Relaxed structures: amorphous SiO2/HfO2 with an oxide layer of 75% Sr and 25% P

Each slab has the added oxide between SiO2 below and HfO2 above. Learned potentials melted, quenched and relaxed it. DFT then relaxed only its middle, for up to 12 steps.

A slab (Hf24O107P2Si24Sr6), relaxed in r2SCAN:
163
Lattice="10.5 0 0 0 10.5 0 0 0 29" pbc="T T F"
O 6.88 1.986 5.021
O 9.453 3.037 5.011
O 0.9 5.006 5.114
O 8.8 5.603 5.235
O 7.811 8.13 5.256
O 8.746 0.333 5.394
O 3.539 5.602 5.412
O 6.226 5.941 5.514
Si 8.409 1.913 5.597
Si 9.922 4.499 5.631
O 1.839 7.519 5.625
O 4.389 0.881 5.673
O 4.967 3.49 5.72
Si 5.539 1.998 5.944
Si 2.026 5.938 5.878
Si 7.684 6.596 5.857
O 10.185 8.838 5.943
O 2.057 10.131 5.925
Si 4.941 5.082 6.03
Si 8.664 9.329 6.004
Si 1.22 8.806 6.367
Si 3.386 0.126 6.715
O 8.416 2.32 7.168
O 10.035 4.465 7.26
O 3.985 9.291 7.401
O 5.978 1.661 7.489
O 1.813 5.718 7.479
O 7.998 6.759 7.472
O 8.048 9.364 7.524
O 4.933 5.23 7.634
O 3.024 1.074 7.958
O 1.264 8.725 7.989
O 1.68 3.224 8.057
Si 0.859 4.606 8.174
O 5.887 7.891 8.183
Si 7.259 2.281 8.283
Si 7.469 8.053 8.324
Si 4.512 8.521 8.702
Si 2.755 2.35 8.862
O 6.749 3.73 8.889
Si 5.216 4.326 8.927
O 4.154 3.144 9.11
O 3.623 7.399 9.445
O 9.904 10.118 9.373
O 7.9 1.496 9.486
Si 0.708 9.089 9.527
O 0.344 4.825 9.704
O 7.599 8.035 9.931
O 5.317 9.517 9.85
O 2.059 1.936 10.218
O 5.238 5.392 10.161
O 0.087 7.718 10.169
Si 8.943 0.547 10.287
O 2.729 5.117 10.563
Si 3.878 6.248 10.591
O 1.754 9.699 10.569
Si 6.645 9.155 10.768
Sr 7.727 5.457 11.05
O 9.926 1.553 11.09
Si 1.221 4.856 11.107
O 7.81 10.228 11.149
Si 0.993 1.9 11.427
Si 10.455 7.448 11.801
O 0.984 3.47 11.911
O 4.069 6.837 12.043
O 0.802 6.053 12.063
O 6.085 8.49 12.117
O 8.961 7.117 12.221
O 3.535 9.335 12.289
Si 1.936 9.75 12.442
O 1.538 0.868 12.499
O 0.707 8.633 12.59
Si 4.57 8.22 12.811
O 6.707 5.039 13.048
Sr 7.413 7.288 14.125
O 2.169 9.796 14.197
O 4.889 7.916 14.319
P 6.354 4.395 14.444
O 6.723 2.924 14.496
O 4.865 4.633 14.764
O 10.395 10.313 15.211
O 7.257 5.166 15.472
P 1.393 10.024 15.505
Sr 3.426 6.475 15.734
Sr 3.739 2.763 15.949
Sr 8.809 3.165 15.933
O 7.925 8.578 15.89
O 1.936 0.79 16.217
O 2.059 4.6 16.237
O 1.53 8.699 16.295
O 7.771 1.084 16.59
Hf 8.896 10.012 16.614
Sr 6.287 8.209 17.632
O 0.111 2.988 18.004
O 5.154 6.107 17.956
O 2.645 6.683 17.992
O 10.476 10.144 18.044
O 5.237 10.409 18.04
O 2.695 2.829 18.073
O 5.377 2.972 18.09
O 7.891 3.281 18.074
Hf 1.522 4.718 18.111
O 0.169 6.4 18.119
Hf 6.652 1.325 18.385
O 2.525 9.949 18.368
Hf 1.531 1.228 18.45
O 7.825 6.547 18.468
Hf 1.415 8.214 18.454
O 7.944 9.696 18.469
Hf 6.685 4.86 18.612
Hf 9.307 3.082 19.634
Hf 3.994 6.521 19.632
Hf 4.032 2.977 19.678
O 2.904 4.743 19.676
Hf 9.385 6.324 19.665
Hf 4.078 9.996 19.688
O 8.153 1.365 19.8
Hf 9.345 10.187 19.759
O 2.896 1.274 19.985
O 2.733 8.157 20.003
O 5.306 8.247 20.044
O 10.356 8.274 20.016
O 0.191 1.269 20.095
O 0.173 4.695 20.083
O 8.136 4.698 20.105
O 5.447 1.287 20.169
O 5.408 4.744 20.179
O 4.244 3.001 21.807
O 9.493 2.996 21.799
O 4.244 6.501 21.806
O 9.492 6.5 21.799
O 4.245 10.003 21.806
O 9.494 10.001 21.803
O 1.524 3.002 21.994
O 6.772 3.003 22
O 1.523 6.5 21.999
O 6.773 6.504 22.006
O 1.524 10 21.997
O 6.774 10.005 22.001
Hf 0.409 1.25 22.28
Hf 5.658 1.254 22.29
Hf 0.411 4.749 22.281
Hf 5.661 4.753 22.291
Hf 0.411 8.251 22.282
Hf 5.662 8.255 22.289
Hf 2.994 3.001 23.39
Hf 8.249 3.001 23.387
Hf 2.997 6.5 23.391
Hf 8.251 6.501 23.39
Hf 2.997 10 23.39
Hf 8.248 10.003 23.389
O 1.852 1.253 23.806
O 4.294 1.251 23.766
O 7.103 1.254 23.814
O 9.546 1.252 23.759
O 9.547 4.749 23.756
O 1.852 4.75 23.811
O 4.295 4.752 23.765
O 7.105 4.752 23.817
O 9.547 8.246 23.758
O 1.852 8.252 23.812
O 4.295 8.25 23.762
O 7.105 8.257 23.816

A slab (Hf24O107P2Si24Sr6), relaxed in r2SCAN:
163
Lattice="10.5 0 0 0 10.5 0 0 0 30" pbc="T T F"
O 8.882 0.385 5.259
O 0.942 1.291 5.352
O 3.593 0.827 5.486
O 0.524 9.231 5.482
O 6.196 0.616 5.571
O 0.556 6.672 5.713
Si 10.387 0.167 5.839
O 2.601 3.229 5.994
Si 7.65 1.052 6.105
Si 2.325 1.642 6.095
O 7.774 2.646 6.052
O 9.667 4.363 6.21
O 2.803 8.039 6.218
Si 1.197 8.036 6.334
O 5.389 7.23 6.401
Si 4.857 0.524 6.47
O 7.023 5.058 6.475
Si 8.195 3.984 6.831
O 4.294 5.002 6.806
Si 0.125 5.529 6.78
Si 5.708 5.776 7.063
Si 4.173 8.086 7.079
Si 2.924 4.26 7.209
O 4.696 9.592 7.171
O 10.269 0.291 7.449
O 1.544 5.079 7.44
O 7.701 0.554 7.657
O 2.305 1.253 7.698
O 4.858 1.587 7.728
O 9.619 6.216 7.874
O 0.794 8.129 7.932
O 8.339 3.732 8.428
O 8.791 8.791 8.354
Si 8.999 10.402 8.359
Si 3.509 1.893 8.605
O 3.242 3.494 8.614
O 3.883 7.493 8.572
Si 9.894 7.629 8.61
O 5.988 5.991 8.65
Si 5.018 6.918 9.638
O 9.643 0.477 9.722
Si 7.874 3.855 9.999
Sr 1.476 9.837 10.146
O 3.319 1.389 10.162
O 6.27 3.885 10.207
O 10.178 7.373 10.168
O 5.752 8.241 10.193
O 7.34 10.302 10.346
O 8.592 5.21 10.543
O 8.298 2.448 10.735
O 4.578 5.869 10.781
Si 8.532 0.834 10.899
Si 6.89 8.916 11.126
Si 9.14 6.602 11.25
O 2.965 8.466 11.162
O 7.956 7.723 11.337
Si 5.372 4.555 11.42
Si 3.687 1.933 11.742
O 4.136 3.462 11.657
O 9.055 0.359 12.267
O 4.777 0.897 12.284
O 9.787 6.303 12.64
O 6.428 9.41 12.589
O 6.232 4.856 12.693
Si 2.762 8.658 12.716
O 1.764 10.071 12.709
O 2.375 1.908 12.752
Si 5.262 10.235 13.341
Sr 1.47 5.361 13.534
O 2.095 7.574 13.623
O 4.099 9.139 13.581
P 1.764 0.767 13.76
Sr 8.459 1.646 14.048
O 9.661 3.766 14.052
O 0.38 1.14 14.175
Sr 7.878 5.723 14.178
O 5.754 0.466 14.684
O 2.615 0.43 14.949
O 3.133 5.68 15.403
O 7.209 7.823 15.399
Si 10.325 3.825 15.503
O 1.408 3.66 15.629
O 8.325 10.134 15.632
O 7.015 2.797 15.882
O 9.94 5.395 15.927
Sr 3.163 8.002 15.86
P 7.637 8.94 16.304
O 0.769 8.223 16.371
Hf 5.883 1.246 16.538
O 9.56 2.706 16.459
Sr 0.079 10.486 16.482
O 4.168 2.398 16.606
Hf 3.018 4.469 16.829
Si 8.07 2.978 17.131
O 6.453 9.605 17.116
Hf 10.354 6.81 17.21
O 8.633 8.333 17.386
O 4.77 4.911 17.681
O 7.977 4.391 17.853
O 7.672 1.623 17.961
O 1.597 6.022 17.962
O 4.572 7.75 18.035
Hf 3.128 1.468 18.106
O 1.898 10.447 18.094
O 4.924 0.599 18.285
O 2.065 3.154 18.38
Hf 5.185 6.127 19.099
O 9.369 6.55 19.069
Hf 5.325 9.264 19.078
O 9.764 10.117 19.076
O 9.813 3.011 19.295
O 6.69 7.878 19.481
Hf 8.703 8.46 19.631
Hf 8.656 4.693 19.764
Hf 8.765 1.31 19.858
O 3.409 5.313 19.982
Hf 1.637 6.447 19.993
O 3.21 8.605 20.019
Hf 1.39 10 20.024
O 2.93 1.359 20.105
O 7.335 10.189 20.14
Hf 1.184 2.991 20.184
O 6.81 5.54 20.196
O 0.518 8.183 20.167
O 7.508 2.948 20.349
O 0.533 4.906 20.497
O 0.364 1.196 20.64
O 4.955 10.091 21.211
O 4.88 3.097 21.403
O 4.917 6.677 21.378
O 8.382 8.236 21.721
O 8.444 4.906 21.847
O 8.374 1.204 21.879
Hf 3.943 1.369 21.921
O 2.427 3.168 21.911
O 2.458 6.664 21.945
Hf 3.993 4.852 21.958
Hf 3.901 8.378 21.956
O 2.43 10.09 21.953
Hf 6.849 3.094 22.207
Hf 6.849 6.598 22.206
Hf 6.849 10.095 22.21
O 5.959 1.345 22.832
O 5.961 4.846 22.825
O 5.958 8.345 22.833
O 10.434 3.086 22.863
O 10.433 6.591 22.866
O 10.433 10.089 22.875
Hf 9.371 1.343 23.579
Hf 9.373 4.844 23.566
Hf 9.371 8.344 23.575
O 3.011 1.341 23.752
Hf 1.685 3.091 23.799
O 3.013 4.845 23.751
Hf 1.686 6.592 23.801
O 3.015 8.344 23.763
Hf 1.686 10.089 23.805
O 8.157 3.093 23.926
O 8.155 6.588 23.922
O 8.154 10.089 23.932
O 0.646 1.344 24.648
O 0.646 4.839 24.639
O 0.645 8.338 24.646

A slab (Hf24O107P2Si24Sr6), relaxed in r2SCAN:
163
Lattice="10.5 0 0 0 10.5 0 0 0 29" pbc="T T F"
O 8.595 2.858 5.021
O 0.786 3.398 5.198
O 10.207 0.818 5.286
O 5.875 2.416 5.343
O 2.65 5.409 5.36
O 3.262 2.797 5.496
Si 10.053 2.413 5.624
O 3.583 8.041 5.57
O 1.741 9.798 5.562
O 4.184 0.282 5.782
Si 7.246 3.088 5.923
Si 2.167 3.931 5.901
Si 4.482 1.883 6.027
O 9.866 8.601 5.98
O 5.073 6.066 6.134
Si 0.245 10.005 6.096
O 7.181 4.684 6.205
Si 3.532 6.531 6.174
O 7.477 7.368 6.171
Si 3.209 9.513 6.157
Si 6.567 6.095 6.708
Si 8.673 8.107 7.004
O 10.048 2.59 7.234
O 7.49 2.323 7.332
O 2.063 4.099 7.535
O 4.572 2.184 7.616
O 2.935 6.519 7.694
O 0.291 10.341 7.686
O 3.147 9.309 7.76
O 8.343 9.506 7.799
Si 8.811 2.454 8.254
O 6.499 6.269 8.329
O 8.938 7.068 8.273
O 5.436 10.257 8.48
Si 2.335 5.307 8.606
Si 9.527 10.202 8.696
Si 5.288 1.358 8.791
Si 3.991 9.768 9.054
O 9.038 1.156 9.173
O 8.72 3.753 9.158
Si 7.613 6.934 9.341
O 0.993 5.722 9.397
O 6.408 1.996 9.699
O 3.428 4.865 9.729
O 3.926 0.989 9.806
O 9.912 9.293 9.936
O 7.039 8.118 10.184
O 3.62 8.934 10.347
O 7.889 5.785 10.503
Si 8.559 4.339 10.651
Si 0.612 5.678 10.99
Si 6.876 1.966 11.289
O 10.024 4.519 11.286
Si 3.882 1.587 11.449
Si 3.354 4.633 11.371
O 10.49 7.112 11.378
Si 10.342 8.713 11.367
O 3.104 2.961 11.468
O 7.588 3.38 11.514
O 1.297 9.381 11.598
O 7.821 0.766 11.708
O 1.932 5.308 11.828
Si 2.869 9.285 11.787
O 5.401 1.78 11.984
O 3.308 0.305 12.214
O 4.545 5.135 12.259
Sr 6.271 7.04 12.322
O 9.304 9.152 12.508
O 3.338 8.153 12.807
Si 8.051 10.165 12.93
O 6.709 9.335 13.139
O 7.011 5.35 14.057
O 8.915 3.654 14.212
O 8.556 0.402 14.267
Si 2.871 8.211 14.427
Sr 5.58 0.699 14.486
O 6.458 2.978 14.583
O 1.31 8.264 14.617
P 7.547 4.063 14.668
O 3.814 9.436 14.971
O 3.589 2.044 15.085
Sr 4.673 4.783 15.105
O 3.468 6.959 15.293
Sr 9.727 9.003 15.32
Sr 9.707 2.092 15.748
O 1.523 0.612 15.895
O 9.343 6.779 15.924
O 6.041 6.902 16.013
P 2.49 1.806 16.071
O 1.66 3.122 16.215
O 7.625 4.295 16.293
O 6.249 9.847 16.281
Hf 4.83 8.384 16.418
Sr 1.201 6.681 16.772
Hf 7.751 6.484 16.901
O 3.006 1.534 17.555
O 8.158 1.513 17.674
O 5.175 4.415 17.661
O 0.269 8.908 17.701
O 10.412 4.67 17.84
O 3.061 8.639 17.765
O 5.666 1.54 18.048
O 8.149 8.272 17.962
O 0.398 1.582 18.094
Hf 6.82 3.292 18.138
Hf 1.589 10.342 18.141
Hf 6.802 10.284 18.178
Hf 1.469 3.491 18.33
O 2.549 5.236 18.26
O 5.624 8.564 18.275
O 7.678 5.413 18.633
Hf 4.194 4.896 19.341
Hf 9.55 8.635 19.344
Hf 9.372 1.509 19.442
Hf 4.221 1.576 19.487
Hf 9.383 4.934 19.52
Hf 4.155 8.673 19.527
O 8.213 3.169 19.629
O 8.276 10.282 19.617
O 2.944 10.443 19.628
O 2.97 3.156 19.675
O 5.527 3.286 19.949
O 4.77 6.751 19.917
O 10.292 6.793 19.868
O 0.307 10.251 19.902
O 0.223 3.308 20.003
O 5.47 10.327 19.964
O 4.233 1.529 21.62
O 9.483 1.534 21.614
O 4.229 5.032 21.618
O 9.478 5.034 21.615
O 4.231 8.532 21.621
O 9.481 8.526 21.618
O 1.508 1.527 21.816
O 6.76 1.529 21.807
O 1.506 5.029 21.821
O 6.756 5.029 21.808
O 1.508 8.522 21.819
O 6.758 8.529 21.809
Hf 0.394 3.278 22.102
Hf 5.642 3.278 22.099
Hf 0.392 6.776 22.108
Hf 5.642 6.779 22.098
Hf 0.395 10.276 22.101
Hf 5.642 10.279 22.102
Hf 2.979 1.526 23.206
Hf 8.229 1.529 23.198
Hf 2.98 5.026 23.207
Hf 8.226 5.028 23.199
Hf 2.98 8.525 23.208
Hf 8.227 8.527 23.2
O 1.831 3.277 23.632
O 4.273 3.278 23.572
O 7.079 3.278 23.625
O 9.521 3.281 23.57
O 1.833 6.776 23.639
O 4.276 6.779 23.575
O 7.08 6.779 23.623
O 9.521 6.777 23.579
O 1.831 10.275 23.631
O 4.273 10.281 23.578
O 7.081 10.279 23.626
O 9.521 10.281 23.568

A slab (Hf24O107P2Si24Sr6), relaxed in r2SCAN:
163
Lattice="10.5 0 0 0 10.5 0 0 0 29" pbc="T T F"
O 2.804 2.815 5.089
O 8.186 3.61 5.07
O 5.684 2.677 5.237
O 4.209 0.537 5.3
O 9.304 6.249 5.327
O 0.268 4.088 5.41
O 7.726 0.898 5.454
O 0.856 7.983 5.512
Si 4.201 2.12 5.662
Si 7.235 2.443 5.745
Si 9.264 4.665 5.744
O 6.186 9.282 5.733
O 3.549 8.567 5.82
O 8.827 8.846 5.753
Si 1.425 3.113 5.981
Si 9.853 7.605 6.063
Si 4.667 9.713 6.121
Si 7.643 9.903 6.146
O 0.707 1.694 6.375
Si 2.077 8.446 6.495
O 1.689 9.894 7.1
O 4.124 2.274 7.268
O 8.797 4.752 7.298
O 7.365 2.613 7.367
O 1.978 3.761 7.366
Si 0.971 0.713 7.657
O 2.145 7.383 7.728
O 10.065 7.369 7.689
O 4.688 10.034 7.709
O 7.71 10.076 7.757
Si 2.926 2.761 8.235
Si 7.881 3.848 8.285
O 10.11 0.345 8.42
O 1.993 1.491 8.665
Si 0.854 7.152 8.693
O 6.577 4.657 8.823
Si 8.766 10.121 8.959
Si 4.677 10.27 9.254
O 3.662 3.388 9.489
O 8.592 3.175 9.588
O 1.04 8.554 9.643
O 8.845 8.612 9.637
O 4.728 1.168 9.838
O 0.946 5.97 9.772
O 4.639 8.967 10.106
O 5.948 6.744 10.157
Si 6.21 5.163 10.336
O 8.225 0.237 10.4
O 3.348 6.678 10.551
Si 4.666 2.794 10.7
Si 4.687 7.493 10.812
O 6.34 2.484 10.997
Si 7.862 3.148 11.08
O 4.981 4.453 11.146
Si 1.874 6.217 11.139
Si 8.68 9.293 11.132
Si 1.145 9.025 11.215
O 7.5 4.803 11.265
O 2.276 10.207 11.468
O 10.166 9.499 11.729
O 3.582 2.217 11.803
O 1.505 7.62 11.957
O 7.632 8.562 12.092
O 1.818 5.047 12.175
O 8.655 2.789 12.389
O 5.038 7.679 12.384
Si 3.046 0.827 12.464
O 4.44 0.213 13.064
Si 6.514 7.917 13.123
Sr 0.373 3.458 13.488
O 1.985 1.183 13.633
Sr 6.628 4.141 13.746
O 6.95 6.597 13.87
Sr 2.983 6.131 14.135
O 6.226 9.165 14.133
O 0.575 9.42 14.312
Si 4.958 10.145 14.511
O 0.77 6.888 14.735
O 1.938 4.182 15.051
O 3.665 9.469 15.176
O 8.859 3.911 15.314
O 4.727 4.585 15.291
P 0.399 8.228 15.261
Hf 1.971 0.172 15.417
O 5.702 0.723 15.511
Sr 7.984 10.18 15.79
O 9.488 8.218 15.943
O 3.256 1.636 16.175
Hf 3.278 3.702 16.311
Sr 7.351 6.39 16.346
O 0.527 0.936 16.456
O 1.285 8.694 16.5
P 8.676 3.338 16.721
O 8.523 1.826 16.789
O 6.402 8.599 16.916
Hf 4.957 1.135 17.417
O 7.516 4.066 17.383
O 9.974 3.503 17.654
O 2.169 4.406 17.939
O 3.84 6.865 17.972
O 9.008 10.054 18.008
O 4.447 2.959 18.093
O 9.184 6.674 18.07
Hf 10.33 8.444 18.078
O 4.003 10.065 18.132
Hf 10.338 1.251 18.283
Hf 5.254 8.17 18.398
O 6.504 0.962 18.708
O 6.4 6.34 18.72
Hf 0.146 5.161 18.773
O 1.079 7.001 18.809
O 0.945 9.926 18.921
O 1.558 1.792 19.196
Hf 2.843 3.313 19.605
Sr 6.464 3.627 19.551
Hf 2.853 6.499 19.615
Hf 7.964 6.892 19.732
Hf 7.83 10.296 19.667
Hf 2.728 10.389 19.7
O 6.647 8.64 19.846
O 9.174 1.325 20.035
O 9.086 5.121 20.111
O 3.648 8.45 20.12
O 9.247 8.511 20.061
O 3.895 1.496 20.194
O 1.429 4.836 20.209
O 4.105 4.912 20.167
O 2.706 3.228 21.793
O 7.957 3.236 21.796
O 2.711 6.734 21.792
O 7.96 6.733 21.797
O 2.71 10.24 21.796
O 7.961 10.233 21.797
O 5.235 3.232 21.99
O 10.485 3.234 21.992
O 5.237 6.734 21.993
O 10.487 6.732 21.986
O 5.239 10.234 21.987
O 10.487 10.233 21.994
Hf 4.12 1.482 22.28
Hf 9.373 1.483 22.28
Hf 4.124 4.983 22.276
Hf 9.371 4.983 22.28
Hf 4.125 8.485 22.278
Hf 9.373 8.482 22.28
Hf 1.458 3.232 23.379
Hf 6.706 3.232 23.38
Hf 1.459 6.731 23.375
Hf 6.71 6.732 23.383
Hf 1.459 10.233 23.381
Hf 6.708 10.233 23.38
O 2.753 4.982 23.746
O 2.753 8.485 23.747
O 0.31 1.484 23.807
O 2.752 1.484 23.756
O 5.559 1.482 23.806
O 8 1.485 23.751
O 0.312 4.986 23.805
O 5.561 4.983 23.805
O 8.002 4.985 23.755
O 0.312 8.48 23.806
O 5.562 8.486 23.808
O 8.003 8.483 23.753

A slab (Hf24O107P2Si24Sr6), relaxed in r2SCAN:
163
Lattice="10.5 0 0 0 10.5 0 0 0 29" pbc="T T F"
O 7.322 1.73 5.065
O 6.641 9.567 5.144
O 9.236 10.458 5.173
O 7.495 7.1 5.331
O 0.609 8.67 5.29
O 7.77 4.581 5.383
O 1.306 0.767 5.533
Si 7.697 0.242 5.617
O 10.034 6.24 5.596
O 4.83 7.526 5.732
O 2.22 6.694 5.79
Si 0.179 10.134 5.828
Si 6.352 8.117 5.877
O 3.028 2.708 6.003
Si 7.357 3.101 5.971
Si 8.454 5.959 5.973
O 4.219 4.967 6.093
Si 0.727 7.261 6.09
Si 3.73 6.478 6.357
O 5.844 3.1 6.588
Si 1.938 1.7 6.705
Si 4.263 3.494 6.76
O 8.655 2.882 6.9
O 7.672 0.173 7.251
O 0.671 2.4 7.506
O 6.643 8.289 7.459
O 0.143 10.117 7.458
O 8.443 6.073 7.606
O 0.541 7.594 7.691
O 2.887 0.908 7.792
O 3.634 6.554 7.954
Si 9.725 2.888 8.087
Si 7.491 9.409 8.26
O 3.903 3.24 8.352
Si 0.024 8.908 8.539
O 10.012 4.357 8.722
O 8.924 8.81 8.724
O 3.519 9.037 8.892
Si 9.159 5.725 9.058
Si 3.316 0.154 9.186
O 6.619 2.46 9.215
O 4.765 0.853 9.323
Si 3.629 7.481 9.302
O 9.197 2.042 9.373
Si 4.986 2.435 9.352
O 6.655 9.641 9.584
O 10.3 6.56 9.885
O 0.665 8.995 9.999
O 7.983 5.937 10.18
O 2.351 6.994 10.173
Si 7.795 2.152 10.331
O 4.809 7.169 10.393
O 2.473 0.452 10.495
Si 0.903 7.463 10.603
O 4.578 3.03 10.759
O 8.097 0.625 11.028
Sr 0.284 0.978 11.032
Si 7.111 9.772 11.136
O 8.01 8.399 11.445
O 7.644 3.19 11.478
Si 7.878 6.778 11.592
O 2.134 3.533 11.785
Si 4.892 6.569 11.902
Si 3.772 3.609 11.985
O 4.081 5.199 12.116
O 0.716 7.579 12.189
O 5.974 10.012 12.152
O 6.451 6.38 12.256
O 10.183 2.778 12.518
O 8.968 6.314 12.732
Si 0.959 3.618 12.936
O 4.188 7.444 13.091
Sr 4.268 0.445 13.322
O 4.266 2.926 13.329
Si 10.47 6.642 13.295
O 0.78 5.223 13.371
Sr 7.931 2.782 13.741
O 2.604 8.833 14.237
O 1.616 2.96 14.252
P 3.966 8.108 14.534
O 10.477 7.469 14.701
O 5.069 9.044 14.833
Sr 3.375 4.583 14.897
O 6.177 1.475 15.102
O 0.431 0.385 15.529
O 3.789 6.968 15.635
O 9.369 3.296 15.666
Hf 1.077 9.049 15.656
O 3.809 0.905 15.874
Hf 0.567 2.455 15.911
P 5.106 1.711 16.118
O 4.793 3.201 16.354
O 2.021 3.684 16.739
Sr 8.834 6.815 16.776
O 2.673 8.993 16.814
O 0.092 8.625 17.38
O 5.366 1.211 17.601
Sr 8.926 10.45 17.684
O 7.688 1.974 17.757
O 10.368 2.044 17.81
O 7.319 5.142 17.753
O 10.105 5.099 17.769
O 5.13 8.813 17.754
O 4.341 5.318 17.915
Hf 3.749 7.315 17.855
Hf 3.763 10.34 17.957
Hf 3.442 3.449 18.089
Hf 8.713 3.605 18.122
O 7.803 8.247 18.299
O 2.655 1.476 18.456
O 1.972 6.689 18.564
Hf 6.03 5.09 19.249
O 2.848 8.967 19.205
Hf 0.736 5.303 19.33
Hf 0.913 8.581 19.286
Hf 6.474 1.706 19.373
Hf 0.952 1.91 19.439
Hf 6.374 8.881 19.38
O 2.086 3.756 19.508
O 7.509 0.057 19.644
O 4.892 3.379 19.662
O 7.407 3.564 19.736
O 5.171 7.01 19.686
O 0.129 10.482 19.685
O 4.923 0.083 19.785
O 10.069 3.493 19.868
O 10.245 7.02 19.907
O 0.874 1.755 21.501
O 6.123 1.755 21.491
O 0.873 5.253 21.498
O 6.121 5.258 21.491
O 0.874 8.758 21.497
O 6.122 8.754 21.489
O 3.595 1.758 21.683
O 8.848 1.756 21.691
O 3.592 5.255 21.683
O 8.847 5.257 21.691
O 3.596 8.756 21.691
O 8.845 8.759 21.685
Hf 4.712 0.008 21.97
Hf 9.964 0.006 21.981
Hf 4.712 3.507 21.97
Hf 9.963 3.507 21.983
Hf 4.709 7.005 21.972
Hf 9.96 7.009 21.976
Hf 2.13 1.755 23.082
Hf 7.376 1.754 23.077
Hf 2.126 5.254 23.08
Hf 7.373 5.255 23.077
Hf 2.126 8.755 23.081
Hf 7.373 8.755 23.076
O 6.08 0.007 23.445
O 6.079 3.508 23.444
O 0.828 7.01 23.449
O 6.075 7.006 23.448
O 0.834 0.005 23.456
O 3.276 0.009 23.5
O 8.522 0.004 23.504
O 0.831 3.507 23.458
O 3.275 3.506 23.5
O 8.52 3.506 23.503
O 3.27 7.002 23.501
O 8.518 7.008 23.5

A slab (Hf24O107P2Si24Sr6), relaxed in r2SCAN:
163
Lattice="10.5 0 0 0 10.5 0 0 0 30" pbc="T T F"
O 2.17 0.05 5.521
O 4.675 0.869 5.546
O 9.89 1.242 5.48
O 7.197 1.579 5.723
O 4.207 8.718 5.882
O 5.341 3.475 6.001
Si 0.76 0.581 6.173
Si 3.661 10.243 6.15
Si 5.706 1.906 6.266
O 4.379 6.017 6.26
O 2.787 3.875 6.362
Si 8.631 1.666 6.473
Si 4.265 4.461 6.715
Si 4.683 7.5 6.872
O 0.191 9.733 6.88
O 0.354 4.46 7.031
O 1.183 1.843 7.098
O 8.65 3.185 7.062
O 6.298 7.531 7.134
Si 1.56 3.396 7.31
O 8.454 5.859 7.437
O 8.646 0.603 7.715
Si 9.352 4.511 7.666
O 3.704 10.429 7.776
O 5.608 1.663 7.883
Si 7.62 7.162 8.021
O 8.622 8.437 8.018
Si 9.533 9.768 8.022
O 3.813 7.754 8.228
O 4.452 4.374 8.339
Si 4.726 0.668 8.806
O 2.054 3.38 8.855
O 9.582 4.357 9.262
Si 3.231 4.322 9.431
O 2.563 5.795 9.405
O 10.308 9.97 9.436
O 7.06 6.883 9.522
Si 3.268 7.213 9.633
O 5.767 10.234 9.646
O 3.827 1.395 9.94
O 10.268 6.631 10.39
O 2.134 8.021 10.468
Si 9.941 5.047 10.624
O 4.544 7.153 10.62
Si 6.167 7.138 10.842
O 3.761 4.062 10.913
Si 0.195 10.306 10.99
O 1.744 0.339 11.159
O 0.734 4.375 11.346
Si 0.786 7.519 11.285
Si 5.967 10.102 11.277
Si 3.257 0.849 11.376
O 6.456 8.572 11.541
O 9.618 0.811 11.589
O 8.72 4.82 11.634
O 0.12 8.879 11.779
O 4.385 10.21 11.841
O 6.375 5.945 11.863
O 6.996 0.622 11.951
O 3.351 2.03 12.474
Si 3.688 3.611 12.476
O 1.253 6.593 12.558
Si 8.457 0.927 12.774
Si 1.051 4.969 12.842
O 8.473 2.56 13.051
O 5.126 3.955 13.129
Si 8.729 4.125 13.096
O 2.49 4.394 13.259
Si 6.034 5.347 13.329
Sr 3.642 7.947 13.299
O 10.223 4.561 13.735
O 7.48 4.786 13.914
O 8.7 0.076 14.045
O 5.228 6.33 14.252
O 2.338 9.651 14.539
O 2.318 7.227 15.204
P 2.404 8.668 15.728
O 3.475 3.685 16.012
Sr 5.914 3.749 15.991
O 3.853 8.794 16.297
Sr 9.688 10.489 16.36
Sr 3.905 0.674 16.677
Sr 4.299 6.445 16.791
O 1.375 9.038 16.814
O 5.901 1.731 16.87
O 8.628 1.998 16.882
O 1.57 2.242 16.857
P 2.289 3.611 16.943
Sr 9.359 4.238 16.877
O 1.392 4.856 16.869
O 7.174 5.449 16.931
Hf 7.266 1.615 18.28
O 8.169 10.233 18.43
O 2.706 3.617 18.474
O 5.159 4.35 18.485
O 2.781 0.223 18.733
O 2.768 7.082 18.665
O 5.582 0.007 18.815
O 0.286 0.157 18.755
O 7.799 3.612 18.804
O 0.272 7.122 18.802
O 5.481 7.269 18.771
O 8.023 7.277 18.809
O 0.153 3.67 18.945
Hf 6.859 5.493 18.904
Hf 1.602 8.877 19.035
Hf 1.461 1.849 19.162
Hf 1.461 5.468 19.169
Hf 6.816 8.866 19.263
Hf 4.349 3.704 20.239
Hf 9.42 0.064 20.305
Hf 4.237 0.26 20.296
O 8.269 1.691 20.263
Hf 4.149 7.13 20.323
Hf 9.393 7.147 20.326
O 2.995 2.039 20.428
Hf 9.203 3.537 20.362
O 3.058 8.905 20.431
O 3.007 5.33 20.463
O 8.32 5.388 20.459
O 5.488 1.998 20.691
O 0.342 8.898 20.702
O 8.251 8.933 20.708
O 0.259 1.838 20.785
O 5.564 5.441 20.781
O 0.317 5.492 20.805
O 5.527 8.887 20.834
O 4.388 0.172 22.436
O 9.638 0.169 22.43
O 4.397 3.665 22.436
O 9.648 3.659 22.431
O 4.39 7.174 22.439
O 9.642 7.168 22.432
O 1.666 0.169 22.631
O 6.916 0.168 22.632
O 1.675 3.666 22.624
O 6.925 3.667 22.624
O 1.668 7.168 22.631
O 6.917 7.169 22.633
Hf 0.553 1.918 22.916
Hf 5.803 1.919 22.919
Hf 0.559 5.414 22.915
Hf 5.808 5.416 22.92
Hf 0.553 8.919 22.917
Hf 5.801 8.92 22.925
Hf 3.137 0.17 24.021
Hf 8.389 0.167 24.017
Hf 3.141 3.666 24.018
Hf 8.392 3.663 24.015
Hf 3.139 7.168 24.021
Hf 8.392 7.166 24.017
O 1.989 1.922 24.445
O 4.432 1.919 24.393
O 7.242 1.92 24.445
O 9.682 1.913 24.39
O 1.995 5.416 24.444
O 4.435 5.417 24.389
O 7.247 5.415 24.445
O 9.686 5.413 24.383
O 1.989 8.919 24.444
O 4.43 8.924 24.397
O 7.242 8.918 24.447
O 9.682 8.918 24.387
